Relaxed crystal structures

Sr2AlO3Br (P4/nmm), relaxed in r2SCAN:
{"group": "P4/nmm", "origin": 2, "cell": {"a": 3.8, "c": 15.994}, "sites": [["Sr", "2c", 0.25, 0.25, 0.084], ["Sr", "2c", 0.25, 0.25, 0.3091], ["Al", "2c", 0.25, 0.25, 0.8161], ["O", "2c", 0.25, 0.25, 0.9284], ["O", "4f", 0.75, 0.25, 0.2053], ["Br", "2c", 0.25, 0.25, 0.5965]]}

SrGaAlS4 (P4/nbm), relaxed in r2SCAN:
{"group": "P4/nbm", "origin": 2, "cell": {"a": 7.487, "c": 5.948}, "sites": [["Sr", "2a", 0.25, 0.25, 0], ["Ga", "2d", 0.75, 0.25, 0.5], ["Al", "2c", 0.75, 0.25, 0], ["S", "8m", 0.0873, 0.9127, 0.2445]]}

SrGaAlS4 (Fddd), relaxed in r2SCAN:
{"group": "Fddd", "origin": 2, "cell": {"a": 21.037, "b": 20.565, "c": 12.229}, "sites": [["Sr", "8a", 0.125, 0.125, 0.125], ["Sr", "8b", 0.125, 0.125, 0.625], ["Sr", "16e", 0.3777, 0.125, 0.125], ["Al", "32h", -0.0005, 0.9875, 0.1212], ["Ga", "32h", 0, 0.0535, 0.4134], ["S", "32h", 0.0809, -0.0003, 0.0009], ["S", "32h", 0.0817, -0.0001, 0.4995], ["S", "32h", -0.001, 0.0758, 0.2333], ["S", "32h", -0.0011, 0.9053, 0.2408]]}

Sr2AlO3Br (P21/c), relaxed in r2SCAN:
{"group": "P2_1/n", "cell": {"a": 5.97, "b": 4.909, "c": 18.642, "beta": 89.43}, "sites": [["Sr", "4e", 0.5423, 0.4912, 0.1331], ["Sr", "4e", 0.5369, 0.4897, 0.3662], ["Al", "4e", 0.4231, 0.9481, 0.2499], ["O", "4e", 0.3521, 0.5926, 0.2496], ["O", "4e", 0.5637, 0.0043, 0.1685], ["O", "4e", 0.5603, 0.0032, 0.3311], ["Br", "4e", 0.2496, 0.25, 0.0088]]}
